Relaxed structures: K2CuCoH6

In K2CuCoH6, every Cu atom was replaced by Mg, Ni or Zn. Each began in the structure of K2CuCoH6, and the atoms and the lattice relaxed within its symmetry.

K2CuCoH6 (P-3m1), relaxed in PBEsol (our DFT code):
{"group": "P-3m1", "cell": {"a": 5.551, "c": 4.645}, "sites": [["Co", "1a", 0, 0, 0], ["Cu", "1b", 0, 0, 0.5], ["H", "6i", 0.1294, 0.2588, 0.2048], ["K", "2d", "1/3", "2/3", 0.7598]]}

K2CuCoH6 (P-3m1), relaxed in vdW-DF3-opt1 (Quantum ESPRESSO):
{"group": "P-3m1", "cell": {"a": 5.462, "c": 4.642}, "sites": [["Co", "1a", 0, 0, 0], ["Cu", "1b", 0, 0, 0.5], ["H", "6i", 0.1329, 0.2657, 0.7972], ["K", "2d", "1/3", "2/3", 0.2488]]}

K2MgCoH6 (P-3m1), relaxed in PBEsol (our DFT code):
{"group": "P-3m1", "cell": {"a": 5.731, "c": 4.821}, "sites": [["Co", "1a", 0, 0, 0], ["H", "6i", 0.133, 0.266, 0.1863], ["K", "2d", "1/3", "2/3", 0.811], ["Mg", "1b", 0, 0, 0.5]]}

K2MgCoH6 (P-3m1), relaxed in vdW-DF3-opt1 (Quantum ESPRESSO):
{"group": "P-3m1", "cell": {"a": 5.65, "c": 4.788}, "sites": [["Co", "1a", 0, 0, 0], ["H", "6i", 0.1356, 0.2712, 0.8093], ["K", "2d", "1/3", "2/3", 0.196], ["Mg", "1b", 0, 0, 0.5]]}

K2MgCoH6 (P-3m1), relaxed in HSE06 (our DFT code):
{"group": "P-3m1", "cell": {"a": 5.828, "c": 4.848}, "sites": [["Co", "1a", 0, 0, 0], ["H", "6i", 0.1294, 0.2587, 0.8105], ["K", "2d", "1/3", "2/3", 0.1797], ["Mg", "1b", 0, 0, 0.5]]}

K2NiCoH6 (P-3m1), spin-polarized, relaxed in PBEsol (our DFT code):
{"group": "P-3m1", "cell": {"a": 5.514, "c": 4.64}, "sites": [["Co", "1a", 0, 0, 0], ["H", "6i", 0.1229, 0.2457, 0.2382], ["K", "2d", "1/3", "2/3", 0.7552], ["Ni", "1b", 0, 0, 0.5]]}

K2NiCoH6 (P-3m1), spin-polarized, relaxed in HSE06 (our DFT code):
{"group": "P-3m1", "cell": {"a": 5.586, "c": 4.674}, "sites": [["Co", "1a", 0, 0, 0], ["H", "6i", 0.1268, 0.2536, 0.2224], ["K", "2d", "1/3", "2/3", 0.7618], ["Ni", "1b", 0, 0, 0.5]]}

K2ZnCoH6 (P-3m1), spin-polarized, relaxed in PBEsol (our DFT code):
{"group": "P-3m1", "cell": {"a": 5.648, "c": 4.585}, "sites": [["Co", "1a", 0, 0, 0], ["H", "6i", 0.1342, 0.2684, 0.1991], ["K", "2d", "1/3", "2/3", 0.7709], ["Zn", "1b", 0, 0, 0.5]]}

K2ZnCoH6 (P-3m1), spin-polarized, relaxed in HSE06 (our DFT code):
{"group": "P-3m1", "cell": {"a": 5.716, "c": 4.626}, "sites": [["Co", "1a", 0, 0, 0], ["H", "6i", 0.1344, 0.2687, 0.7914], ["K", "2d", "1/3", "2/3", 0.2252], ["Zn", "1b", 0, 0, 0.5]]}
